Relaxed structures from a DFT study of Fe at the Σ5 (310)[001] symmetric tilt grain boundary in bcc Mo

They can include metastable forms and reference structures, such as a clean host or a free molecule. Learned potentials proposed many of the starting structures, and made any amorphous part.

A slab (FeMo129, net moment 3 μB), relaxed in r2SCAN with the first 15 atoms held:
130
Lattice="7.8769 4.9818 0 -7.8769 4.9818 0 0 0 37.72" pbc="T T F"
Mo -1.161 1.522 17.173
Mo 1.989 1.522 17.173
Mo -2.737 6.504 17.173
Mo 0.414 6.504 17.173
Mo 3.565 6.504 17.173
Mo -4.721 4.457 18.357
Mo -1.57 4.457 18.357
Mo 1.581 4.457 18.357
Mo 4.732 4.457 18.357
Mo 0.005 9.439 18.357
Mo -1.973 1.498 19.564
Mo 1.178 1.498 19.564
Mo -3.548 6.48 19.564
Mo -0.397 6.48 19.564
Mo 2.754 6.48 19.564
Mo -2.882 3.429 6.503
Mo 0.326 3.4 6.49
Mo 3.476 3.4 6.49
Mo -1.195 8.409 6.5
Fe 1.901 8.53 6.526
Mo 1.898 1.541 7.273
Mo -1.258 1.589 7.287
Mo 0.303 6.534 7.329
Mo 3.491 6.533 7.331
Mo -2.824 6.571 7.288
Mo -1.262 4.507 8.235
Mo 1.898 4.506 8.234
Mo 5.056 4.507 8.235
Mo -4.392 4.529 8.269
Mo 0.308 9.51 8.269
Mo -2.833 2.492 9.294
Mo 0.323 2.511 9.284
Mo 3.475 2.511 9.284
Mo -1.244 7.473 9.293
Mo 1.9 7.49 9.257
Mo -5.978 5.495 10.261
Mo -2.821 5.492 10.266
Mo 0.323 5.493 10.269
Mo 3.475 5.493 10.27
Mo 6.62 5.492 10.265
Mo -4.403 3.511 11.269
Mo -1.25 3.512 11.265
Mo 1.901 3.51 11.268
Mo 5.053 3.512 11.265
Mo 0.327 8.492 11.269
Mo 0.319 1.519 12.262
Mo -4.407 6.502 12.262
Mo -1.254 6.5 12.269
Mo 1.895 6.502 12.254
Mo 5.043 6.5 12.269
Mo -5.982 4.507 13.259
Mo -2.832 4.508 13.256
Mo 0.32 4.506 13.259
Mo 3.47 4.506 13.26
Mo 6.622 4.509 13.256
Mo -1.253 2.522 14.248
Mo 1.897 2.52 14.249
Mo -2.83 7.503 14.248
Mo 0.322 7.502 14.248
Mo 3.473 7.503 14.247
Mo 0.328 0.513 15.246
Mo -4.398 5.494 15.246
Mo -1.247 5.494 15.25
Mo 1.903 5.494 15.245
Mo 5.053 5.493 15.25
Mo -2.841 3.521 16.248
Mo 0.31 3.521 16.247
Mo 3.461 3.521 16.248
Mo -1.265 8.503 16.248
Mo 1.885 8.503 16.249
Mo -3.455 3.494 20.467
Mo -0.304 3.494 20.467
Mo 2.847 3.494 20.467
Mo -1.879 8.476 20.467
Mo 1.271 8.476 20.467
Mo -0.318 0.481 21.474
Mo -5.044 5.463 21.474
Mo -1.893 5.463 21.474
Mo 1.258 5.463 21.474
Mo 4.408 5.463 21.474
Mo -1.886 2.494 22.485
Mo 1.265 2.495 22.485
Mo -3.462 7.476 22.485
Mo -0.311 7.476 22.485
Mo 2.84 7.476 22.485
Mo -6.607 4.48 23.461
Mo -3.457 4.48 23.462
Mo -0.306 4.48 23.462
Mo 2.845 4.48 23.462
Mo 5.996 4.48 23.461
Mo -0.306 1.49 24.46
Mo -5.032 6.471 24.46
Mo -1.882 6.471 24.46
Mo 1.269 6.471 24.46
Mo 4.42 6.471 24.46
Mo -5.039 3.487 25.463
Mo -1.888 3.487 25.463
Mo 1.262 3.487 25.463
Mo 4.413 3.487 25.463
Mo -0.313 8.469 25.463
Mo -6.613 5.473 26.452
Mo -3.462 5.473 26.452
Mo -0.312 5.473 26.452
Mo 2.839 5.473 26.452
Mo 5.99 5.473 26.452
Mo -3.457 2.473 27.462
Mo -0.307 2.473 27.462
Mo 2.844 2.473 27.462
Mo -1.882 7.455 27.462
Mo 1.269 7.455 27.462
Mo -5.032 4.469 28.431
Mo -1.881 4.469 28.431
Mo 1.27 4.469 28.431
Mo 4.42 4.469 28.431
Mo -0.306 9.451 28.431
Mo -1.882 1.494 29.477
Mo 1.269 1.494 29.476
Mo -3.457 6.476 29.477
Mo -0.306 6.476 29.477
Mo 2.845 6.476 29.477
Mo -3.462 3.541 30.438
Mo -0.311 3.541 30.438
Mo 2.84 3.541 30.438
Mo -1.886 8.523 30.438
Mo 1.265 8.523 30.438
Mo -0.306 0.397 31.229
Mo -5.032 5.379 31.229
Mo -1.882 5.378 31.229
Mo 1.269 5.378 31.229
Mo 4.42 5.378 31.229

A slab (FeMo130, net moment 2.2 μB), relaxed in r2SCAN with the first 15 atoms held:
131
Lattice="7.8769 4.9818 0 -7.8769 4.9818 0 0 0 37.72" pbc="T T F"
Mo -1.161 1.522 17.173
Mo 1.989 1.522 17.173
Mo -2.737 6.504 17.173
Mo 0.414 6.504 17.173
Mo 3.565 6.504 17.173
Mo -4.721 4.457 18.357
Mo -1.57 4.457 18.357
Mo 1.581 4.457 18.357
Mo 4.732 4.457 18.357
Mo 0.005 9.439 18.357
Mo -1.973 1.498 19.564
Mo 1.178 1.498 19.564
Mo -3.548 6.48 19.564
Mo -0.397 6.48 19.564
Mo 2.754 6.48 19.564
Fe 0.32 0.433 5.608
Mo -2.862 3.419 6.486
Mo 0.326 3.382 6.461
Mo 3.51 3.418 6.487
Mo -1.235 8.465 6.456
Mo 1.882 8.466 6.455
Mo -1.269 1.546 7.261
Mo 1.912 1.546 7.259
Mo -2.845 6.547 7.31
Mo 3.484 6.549 7.31
Mo 0.321 6.573 7.26
Mo -1.254 4.5 8.228
Mo 1.894 4.5 8.227
Mo -4.397 4.515 8.253
Mo 5.039 4.514 8.253
Mo 0.321 9.474 8.293
Mo -2.834 2.506 9.305
Mo 0.323 2.505 9.282
Mo 3.479 2.506 9.306
Mo -1.255 7.476 9.277
Mo 1.901 7.476 9.277
Mo 0.323 5.49 10.242
Mo -5.971 5.497 10.261
Mo -2.819 5.488 10.266
Mo 3.465 5.489 10.265
Mo 6.617 5.496 10.261
Mo -4.399 3.508 11.265
Mo -1.249 3.51 11.266
Mo 1.898 3.51 11.266
Mo 5.049 3.508 11.264
Mo 0.325 8.487 11.272
Mo 0.319 1.517 12.264
Mo -4.407 6.497 12.271
Mo -1.255 6.499 12.262
Mo 1.894 6.499 12.262
Mo 5.045 6.496 12.271
Mo 0.319 4.508 13.249
Mo -5.984 4.506 13.26
Mo -2.833 4.505 13.259
Mo 3.47 4.505 13.259
Mo 6.622 4.506 13.26
Mo -1.252 2.519 14.249
Mo 1.897 2.519 14.249
Mo -2.83 7.502 14.245
Mo 0.322 7.5 14.25
Mo 3.473 7.502 14.246
Mo 0.328 0.511 15.246
Mo -4.398 5.492 15.25
Mo -1.248 5.492 15.248
Mo 1.902 5.492 15.247
Mo 5.053 5.492 15.25
Mo -2.84 3.52 16.25
Mo 0.31 3.52 16.244
Mo 3.461 3.52 16.25
Mo -1.265 8.502 16.25
Mo 1.886 8.502 16.25
Mo -3.454 3.494 20.467
Mo -0.303 3.494 20.467
Mo 2.847 3.494 20.467
Mo -1.879 8.475 20.467
Mo 1.272 8.475 20.468
Mo -0.317 0.481 21.474
Mo -5.043 5.463 21.474
Mo -1.892 5.463 21.474
Mo 1.259 5.463 21.474
Mo 4.41 5.463 21.474
Mo -1.885 2.494 22.486
Mo 1.266 2.494 22.485
Mo -3.46 7.476 22.485
Mo -0.309 7.476 22.486
Mo 2.842 7.476 22.486
Mo -6.605 4.479 23.462
Mo -3.455 4.479 23.462
Mo -0.304 4.479 23.462
Mo 2.847 4.479 23.462
Mo 5.998 4.479 23.462
Mo -0.304 1.488 24.46
Mo -5.03 6.47 24.46
Mo -1.879 6.47 24.46
Mo 1.272 6.47 24.46
Mo 4.422 6.47 24.46
Mo -5.036 3.486 25.463
Mo -1.885 3.486 25.463
Mo 1.265 3.486 25.463
Mo 4.416 3.486 25.463
Mo -0.31 8.467 25.463
Mo -6.61 5.472 26.453
Mo -3.459 5.471 26.453
Mo -0.308 5.471 26.453
Mo 2.842 5.471 26.453
Mo 5.993 5.471 26.453
Mo -3.454 2.472 27.463
Mo -0.303 2.471 27.463
Mo 2.848 2.471 27.463
Mo -1.878 7.453 27.463
Mo 1.273 7.453 27.463
Mo -5.028 4.467 28.431
Mo -1.877 4.467 28.431
Mo 1.274 4.467 28.431
Mo 4.424 4.467 28.431
Mo -0.302 9.449 28.431
Mo -1.877 1.492 29.477
Mo 1.274 1.492 29.477
Mo -3.453 6.474 29.477
Mo -0.302 6.474 29.477
Mo 2.849 6.474 29.477
Mo -3.457 3.539 30.439
Mo -0.306 3.539 30.439
Mo 2.845 3.539 30.439
Mo -1.882 8.521 30.439
Mo 1.269 8.521 30.439
Mo -0.302 0.394 31.229
Mo -5.028 5.376 31.229
Mo -1.877 5.376 31.229
Mo 1.274 5.376 31.229
Mo 4.425 5.376 31.229

A slab (FeMo129, net moment 2.2 μB), relaxed in r2SCAN with the first 15 atoms held:
130
Lattice="7.8769 4.9818 0 -7.8769 4.9818 0 0 0 37.72" pbc="T T F"
Mo -1.161 1.522 17.173
Mo 1.989 1.522 17.173
Mo -2.737 6.504 17.173
Mo 0.414 6.504 17.173
Mo 3.565 6.504 17.173
Mo -4.721 4.457 18.357
Mo -1.57 4.457 18.357
Mo 1.581 4.457 18.357
Mo 4.732 4.457 18.357
Mo 0.005 9.439 18.357
Mo -1.973 1.498 19.564
Mo 1.178 1.498 19.564
Mo -3.548 6.48 19.564
Mo -0.397 6.48 19.564
Mo 2.754 6.48 19.564
Mo 0.369 3.378 6.478
Mo 3.436 3.38 6.479
Mo -2.798 3.48 6.521
Mo -1.276 8.462 6.519
Mo -1.216 1.578 7.307
Mo 1.901 1.565 7.287
Mo -2.861 6.56 7.307
Mo 0.241 6.533 7.387
Mo 3.559 6.53 7.386
Mo -1.262 4.512 8.238
Mo 1.899 4.507 8.229
Mo 5.06 4.512 8.238
Mo -4.392 4.505 8.271
Mo 0.312 9.487 8.271
Mo 1.901 7.492 9.223
Mo -2.837 2.48 9.296
Mo 0.33 2.508 9.293
Mo 3.472 2.509 9.293
Mo -1.238 7.461 9.295
Mo -5.976 5.477 10.251
Mo -2.832 5.482 10.259
Mo 0.327 5.495 10.292
Mo 3.474 5.495 10.293
Mo 6.634 5.481 10.257
Mo -4.406 3.502 11.272
Mo -1.25 3.506 11.266
Mo 1.903 3.504 11.267
Mo 5.057 3.506 11.265
Mo 0.335 8.483 11.273
Mo 1.896 6.495 12.247
Mo 0.323 1.514 12.263
Mo -4.409 6.496 12.264
Mo -1.252 6.496 12.275
Mo 5.044 6.496 12.275
Mo -5.982 4.503 13.261
Mo -2.831 4.508 13.254
Mo 0.32 4.5 13.263
Mo 3.471 4.5 13.263
Mo 6.621 4.509 13.253
Mo -1.25 2.52 14.249
Mo 1.899 2.515 14.249
Mo -2.83 7.501 14.248
Mo 0.32 7.498 14.246
Mo 3.476 7.499 14.246
Mo 0.329 0.51 15.247
Mo -4.396 5.492 15.247
Mo 1.904 5.494 15.245
Mo -1.245 5.492 15.253
Mo 5.053 5.491 15.253
Mo -2.84 3.52 16.247
Mo 0.311 3.52 16.248
Mo 3.462 3.52 16.249
Mo -1.263 8.502 16.247
Mo 1.887 8.502 16.251
Mo -3.457 3.494 20.467
Mo -0.306 3.494 20.469
Mo 2.845 3.492 20.466
Mo -1.881 8.475 20.468
Mo 1.269 8.475 20.467
Mo -0.32 0.48 21.473
Mo -5.046 5.463 21.477
Mo -1.895 5.462 21.474
Mo 1.256 5.462 21.472
Mo 4.405 5.462 21.473
Mo -1.888 2.493 22.483
Mo 1.262 2.493 22.485
Mo -3.465 7.474 22.485
Mo -0.314 7.475 22.483
Mo 2.838 7.475 22.486
Mo -6.61 4.478 23.461
Mo -3.461 4.478 23.462
Mo -0.31 4.479 23.465
Mo 2.842 4.477 23.46
Mo 5.993 4.479 23.464
Mo -0.311 1.486 24.457
Mo -5.037 6.471 24.467
Mo -1.885 6.468 24.457
Mo 1.267 6.469 24.457
Mo 4.414 6.469 24.457
Mo -5.044 3.486 25.463
Mo -1.893 3.483 25.456
Mo 1.259 3.486 25.465
Mo 4.408 3.486 25.465
Mo -0.318 8.465 25.456
Mo -6.617 5.475 26.456
Mo -3.469 5.475 26.456
Mo -0.319 5.473 26.458
Mo 2.834 5.47 26.451
Mo 5.987 5.472 26.458
Mo -3.455 2.479 27.457
Mo -0.303 2.471 27.452
Mo 2.839 2.472 27.476
Mo -1.896 7.453 27.453
Mo 1.256 7.461 27.457
Mo -5.038 4.471 28.437
Mo -1.882 4.472 28.415
Mo 1.261 4.46 28.442
Mo 4.418 4.46 28.442
Mo -0.317 9.454 28.414
Mo 2.839 6.458 29.429
Mo -1.88 1.499 29.468
Mo 1.264 1.485 29.493
Mo -3.465 6.466 29.494
Mo -0.32 6.481 29.469
Mo -0.331 3.531 30.409
Mo -1.88 8.514 30.41
Mo -3.453 3.512 30.461
Mo 2.834 3.555 30.459
Mo 1.244 8.494 30.459
Mo -0.348 0.404 31.234
Mo -1.854 5.386 31.233
Mo -5.039 5.351 31.259
Mo 1.279 5.452 31.264
Mo 4.395 5.451 31.264
Fe 2.834 7.384 32.114
